Relaxed structures: amorphous As24Ge11.5Se38.1S26.4

A learned potential made each cell by melting and quenching, and set its density. DFT then relaxed only the atoms.

A cell of the glass (As20Ge9S22Se31), relaxed in r2SCAN-D3:
82
Lattice="13.5089 0 0 0 13.5089 0 0 0 13.5089" pbc="T T T"
Se 3.367 2.691 0.239
Se 8.585 4.604 0.396
S 4.424 10.536 0.626
S 1.571 13.279 1.08
As 1.296 2.02 1.345
As 8.267 8.283 1.274
As 5.3 3.064 1.579
As 8.306 2.58 1.726
Se 10.623 8.095 1.844
Ge 3.59 6.39 1.855
As 2.828 9.526 1.877
S 7.792 10.419 1.87
Se 10.524 1.656 1.998
S 1.451 5.69 2.006
S 12.15 4.762 2.669
As 9.736 11.191 2.793
S 4.767 4.767 3.052
S 4.003 8.109 3.215
Ge 1.342 12.712 3.201
Se 7.464 7.152 3.266
Se 4.925 1.472 3.357
Ge 10.951 3.224 3.703
S 12.636 12.649 3.678
Se 2.753 10.957 3.804
Ge 0.202 5.847 3.878
As 3.218 3.019 4.052
S 8.818 12.725 4.231
S 8.988 4.092 4.306
S 13.233 7.975 4.343
As 9.41 6.382 4.423
Se 10.137 9.73 4.692
Se 1.898 0.716 4.996
Ge 13.014 0.537 5.366
S 11.715 2.319 5.581
As 8.36 11.054 5.703
Se 0.765 4.71 5.872
As 3.015 5.693 5.973
As 6.673 5.267 6.225
Se 3.953 3.485 6.266
S 8.453 6.637 6.463
Se 0.2 10.409 6.504
As 13.457 8.039 6.64
Se 5.486 7.084 7.375
Se 11.161 8.232 7.46
Se 3.662 10.323 7.575
Se 9.499 12.066 7.552
Se 12.82 13.394 7.658
Se 7.065 3.462 7.787
Se 11.011 4.421 7.967
S 3.562 6.264 8.083
Se 0.557 1.744 8.339
Se 2.763 0.924 8.5
As 1.503 10.788 8.526
S 6.374 12.188 8.892
Ge 8.901 4.221 9.011
As 11.068 6.504 9.198
As 8.239 10.974 9.295
S 1.375 8.782 9.576
Ge 4.752 10.834 9.617
Se 8.698 6.445 9.798
S 2.494 3.834 10.372
Se 5.405 1.692 10.504
Se 12.451 11.368 10.463
S 9.305 2.655 10.571
As 12.887 9.007 10.591
As 2.97 1.643 10.806
S 5.378 9.145 10.942
S 13.261 5.468 11.052
S 3.337 11.745 11.057
Se 8.947 12.357 11.133
Se 5.755 3.836 11.448
Se 9.82 8.924 11.745
Ge 7.875 3.116 12.198
As 3.545 9.696 12.218
As 10.711 11.131 12.172
As 1.437 4.492 12.303
Se 11.591 5.454 12.502
Se 0.14 2.458 12.809
Se 0.001 8.821 12.957
Ge 11.417 7.773 13.148
Se 4.173 6.628 13.21
S 7.755 1.263 13.438

A cell of the glass (As18Ge9S20Se29), relaxed in r2SCAN-D3:
76
Lattice="13.1727 0 0 0 13.1727 0 0 0 13.1727" pbc="T T T"
As 10.326 4.795 0.021
Se 4.572 11.902 0.049
S 12.264 4.467 1.138
S 2.323 9.14 1.437
As 8.491 7.159 1.478
Se 3.658 2.029 1.633
S 11.489 10.91 1.85
Se 9.028 4.868 2.054
S 7.261 1.662 2.192
Se 3.571 5.593 2.167
As 5.618 3.224 2.4
As 0.256 11.909 2.433
Se 7.827 11.435 2.538
Se 10.68 1.085 2.651
Ge 3.705 7.874 2.668
S 5.736 8.761 2.893
Ge 10.017 12.009 3.178
As 11.662 7.842 3.404
Se 9.316 8.345 3.396
S 12.678 0.671 3.471
Ge 6.854 0.084 3.687
As 3.504 1.327 3.963
S 4.755 12.589 3.966
Se 0.944 10.769 4.459
S 5.002 2.916 4.571
S 11.79 6.187 4.921
Se 3.145 7.75 4.939
As 8.983 2.692 5.018
As 5.125 9.22 5.044
Ge 12.026 9.762 5.01
Se 10.388 11.422 5.414
Se 7.904 0.628 5.738
S 6.857 8.15 6.036
Se 7.86 4.509 6.307
S 10.709 2.573 6.492
As 10.423 7.142 6.466
Se 11.968 8.861 7.209
S 2.783 1.266 7.268
Se 3.882 11.024 7.339
Se 3.599 4.914 7.509
Se 6.238 11.32 7.587
Ge 9.591 4 7.801
Se 1.918 8.157 8.042
Se 0.741 11.822 7.99
Se 6.781 9.106 8.055
As 1.421 5.83 8.269
S 5.85 2.146 8.514
Se 10.861 5.865 8.469
Ge 3.717 2.812 8.576
As 2.852 12.68 8.752
S 10.666 12.402 9.08
S 9.075 2.929 9.706
As 3.522 8.16 9.858
Ge 6.922 3.37 10.019
Ge 12.637 11.864 9.974
As 0.641 1.866 10.079
Se 6.315 5.649 10.278
As 9.893 10.688 10.343
As 2.466 5.959 10.521
Se 2.884 2.429 10.786
S 12.574 3.531 10.915
S 11.976 9.955 10.92
S 2.38 9.722 11.061
As 5.981 11.249 11.32
S 7.634 12.822 11.288
Se 0.345 0.071 11.675
Se 0.654 6.654 11.93
Se 6.494 2.732 12.252
S 7.166 9.684 12.421
Se 9.345 11.963 12.363
Se 5.454 8.232 12.585
As 0.626 4.348 12.667
As 6.31 5.112 12.651
Ge 3.619 9.783 12.928
Se 3.868 5.397 13.005
Se 10.218 7.216 12.973

A cell of the glass (As20Ge9S21Se31), relaxed in r2SCAN-D3:
81
Lattice="13.4553 0 0 0 13.4553 0 0 0 13.4553" pbc="T T T"
As 3.655 4.13 0.235
Se 11.922 10.139 0.478
Se 2.95 1.855 0.603
S 1.678 5.063 0.719
As 7.073 11.106 0.89
S 8.536 12.776 1.02
Se 3.252 10.278 1.145
As 9.561 3.452 1.263
S 6.381 8.003 1.385
Se 11.669 4.535 1.644
Se 8.209 9.162 1.808
Se 6.409 1.857 2.369
As 13.341 10.389 2.401
As 3.734 12.26 2.443
S 8.456 4.988 2.525
Se 0.268 8.012 2.468
Ge 4.802 9.134 2.531
S 10.057 1.743 2.719
As 8.266 0.433 3.014
Se 5.951 11.273 3.153
Se 4.834 5.003 3.472
Ge 6.881 3.829 3.613
As 11.32 4.688 4.049
As 1.396 0.422 4.117
S 3.729 8.234 4.213
Se 11.924 10.367 4.429
S 2.631 11.933 4.375
Ge 12.607 8.126 4.534
Se 3.039 2.098 4.609
Se 0.214 4.558 4.558
S 10.785 6.844 4.598
S 7.147 7.24 4.828
As 5.035 6.648 5.251
As 12.038 1.417 5.525
S 7.944 3.615 5.57
S 10.307 0.03 5.937
S 0.378 0.12 6.103
S 0.568 7.69 6.19
Se 5.938 0.362 6.333
As 13.177 5.659 6.696
As 3.715 1.292 6.775
As 7.97 7.683 6.932
Ge 6.709 2.467 7.04
Se 6.867 9.8 7.358
Se 11.819 2.767 7.482
Se 4.625 3.412 7.581
Se 10.727 12.57 7.924
Se 1.488 4.924 8.148
S 3.407 8.24 8.147
Se 0.485 10.566 8.23
S 6.556 6.52 8.297
Se 11.02 8.891 8.403
S 8.344 1.959 8.506
Ge 5.531 8.454 8.763
S 4.066 11.594 8.844
Ge 11.691 1.005 9.057
Ge 2.531 10.009 9.285
As 10.753 5.663 9.619
Se 0.404 0.232 9.655
As 0.634 6.577 9.71
S 9.833 7.738 9.854
Se 7.392 12.44 10.044
As 12.719 9.572 10.051
Ge 8.797 2.804 10.531
As 5.921 0.818 10.646
Se 1.456 2.083 10.592
Ge 5.423 11.287 10.611
Se 11.273 11.418 10.83
S 10.71 1.703 10.961
S 9.109 4.951 11.02
S 12.554 5.575 11.046
As 2.806 6.677 11.068
Se 5.822 9.001 11.062
Se 3.539 4.35 11.285
Se 2.024 9.641 11.479
Se 7.217 2.179 12.173
Se 4.712 12.843 12.266
As 0.8 1.709 12.942
As 11.941 12.338 12.973
Se 0.888 12.755 13.032
Se 2.154 7.058 13.351

A cell of the glass (As18Ge9S21Se30), relaxed in r2SCAN-D3:
78
Lattice="13.2919 0 0 0 13.2919 0 0 0 13.2919" pbc="T T T"
As 4.674 9.944 0.214
Se 8.006 10.517 0.383
As 13.069 12.636 0.456
S 8.942 3.804 0.592
Ge 7.872 12.9 0.608
Se 5.771 0.604 0.961
Se 2.779 9.107 1.515
Se 9.718 0.593 1.689
Ge 1.408 2.1 1.964
Se 5.981 5.094 2.031
As 9.678 5.082 2.342
S 13.163 0.505 2.361
S 7.705 9.555 2.351
Se 11.086 10.52 2.509
S 0.756 4.121 2.636
As 9.713 8.579 2.912
Se 4.104 5.858 3.141
Se 12.97 7.28 3.056
As 4.384 8.278 3.123
As 13.164 9.663 3.345
Se 3.216 1.902 3.476
As 8.757 1.771 3.556
Se 10.651 3.237 3.578
S 4.818 11.641 3.602
Se 7.666 5.343 3.71
Se 8.552 11.927 4.362
As 1.919 3.617 4.557
Se 3.032 8.608 5.096
Ge 6.344 12.348 5.123
S 9.541 0.403 5.221
Se 9.32 8.7 5.294
Ge 3.862 10.8 5.449
As 12.727 7.15 5.498
S 12.726 9.383 5.574
Se 5.985 1.316 5.675
Se 0.388 2.116 5.661
Se 10.297 6.621 5.693
S 2.587 12.498 6.166
As 12.37 3.976 6.445
Se 5.813 10.751 6.822
Se 10.646 2.749 7.535
Se 6.578 5.166 7.492
Se 11.782 11.686 7.507
As 5.285 1.415 7.995
S 0.114 4.482 8.428
As 2.628 12.333 8.406
Se 2.232 9.975 8.467
As 4.539 5.797 8.643
Se 12.84 7.898 8.765
Ge 13.18 10.256 8.873
S 7.3 1.787 9.005
As 5.103 12.463 9.112
S 10.516 12.573 9.093
S 0.263 1.299 9.33
S 5.203 7.894 9.253
As 12.081 3.024 9.52
Ge 7.05 3.965 9.471
Se 10.779 7.613 9.807
Ge 12.233 13.143 10.403
Se 5.069 4.491 10.635
S 8.934 4.458 10.591
S 4.399 0.571 10.847
S 13.134 11.163 10.907
S 2.355 6.658 10.954
Ge 4.056 8.087 11.148
S 3.53 10.217 11.555
S 7.96 13.219 11.669
As 6.231 1.378 11.916
Ge 11.544 7.036 11.971
Se 12.815 5.053 12.264
Se 11.553 0.767 12.452
As 8.03 5.347 12.49
Se 1.929 13.226 12.821
S 5.456 7.891 12.87
Se 13.184 8.48 12.916
As 1.331 6.542 13.024
Se 9.409 7.298 12.986
S 1.902 2.121 13.096

A cell of the glass (As20Ge9S21Se31), relaxed in r2SCAN-D3:
81
Lattice="13.4553 0 0 0 13.4553 0 0 0 13.4553" pbc="T T T"
Se 13.001 12.034 0.019
Se 7.26 6.695 0.05
As 2.293 6.251 0.504
Se 3.574 8.215 1.087
As 1.672 3.092 1.748
Se 12.804 3.878 1.652
S 9.683 13.338 1.691
As 6.289 12.544 1.922
As 8.525 11.412 1.991
Se 2.835 5.027 2.513
Se 0.769 9.903 2.765
As 13.269 0.431 3.045
Se 9.431 8.007 3
Se 11.884 9.837 3.006
S 7.22 8.192 3.064
Se 5.047 11.005 3.215
S 12.383 5.164 3.376
As 1.584 12.103 3.392
Se 8.263 4.544 3.489
S 4.826 1.657 3.645
As 6.919 0.745 3.726
Se 1.511 1.953 3.885
As 10.682 2.456 4.251
S 8.68 11.351 4.275
Ge 6.9 9.996 4.37
S 10.207 7.188 4.909
Se 11.872 0.42 4.977
S 12.181 3.973 5.047
S 3.422 7.802 5.059
As 7.327 3.525 5.239
As 11.761 10.391 5.375
As 4.223 0.733 5.627
S 1.59 11.721 5.621
As 5.504 7.107 5.792
Se 6.398 13.147 5.815
Se 2.045 4.694 5.947
As 0.639 9.679 5.915
S 10.393 8.742 6.207
Se 9.397 2.196 6.278
Se 6.417 9.236 6.528
As 2.574 6.89 6.944
Se 7.517 4.992 7.32
Se 4.777 2.303 7.423
Se 1.312 1.144 7.526
Ge 2.584 3.153 7.644
As 9.796 4.358 7.568
S 4.646 6.641 7.855
Se 0.109 10.53 8.146
Se 12.784 1.979 8.468
S 12.91 6.72 8.745
Se 3.973 10.854 8.682
As 6.961 12.126 9.043
S 9.727 2.913 9.335
Se 8.207 10.054 9.361
Ge 0.265 8.654 9.528
S 8.817 13.29 9.618
S 2.298 4.055 9.672
Se 9.583 6.425 10.021
As 9.963 11.449 10.197
As 3.657 12.735 10.224
Ge 0.513 2.896 10.309
S 2.197 7.858 10.317
Ge 11.869 6.151 10.63
Ge 3.526 9.602 10.631
Se 6.481 4.2 10.841
Ge 8.819 4.303 10.81
S 12.331 9.382 11.11
Se 5.897 12.795 11.095
S 5.489 8.766 11.277
As 13.152 13.176 11.332
Se 11.059 0.903 11.745
Se 12.518 4.146 11.699
S 1.214 1.377 11.805
Se 2.616 11.34 11.949
S 3.861 5.529 12.433
Se 12.44 7.612 12.414
S 9.37 11.079 12.409
Ge 5.071 7.34 12.924
Se 9.205 3.807 13.082
As 6.822 4.332 13.268
Ge 10.701 12.625 13.29
